Relaxed structures: MoSTe on PtTeS

In the stack, the two sheets are strained by up to about 3% to share a cell.

The stack (Mo4Pt3S7Te7), relaxed in r2SCAN+rVV10:
21
Lattice="6.6071 0 0 -3.3035 5.7219 0 0 0 23.5092" pbc="T T F"
Te 1.096 1.908 7.033
Te -2.202 3.817 7.031
Te 1.105 5.718 7.031
Pt 0 0 8.45
Pt 3.303 1.906 8.437
Pt 0 3.815 8.447
S 2.208 0.012 9.617
S 5.497 1.908 9.626
S 2.204 3.801 9.623
Te 0.317 2.078 13.125
Te 3.611 2.077 13.121
Te -1.344 4.929 13.136
Te 1.959 4.946 13.13
Mo 0.31 0.172 15.046
Mo 3.612 0.172 15.045
Mo -1.341 3.026 15.045
Mo 1.963 3.033 15.043
S 0.313 2.078 16.526
S 3.613 2.078 16.525
S -1.341 4.936 16.526
S 1.962 4.94 16.526
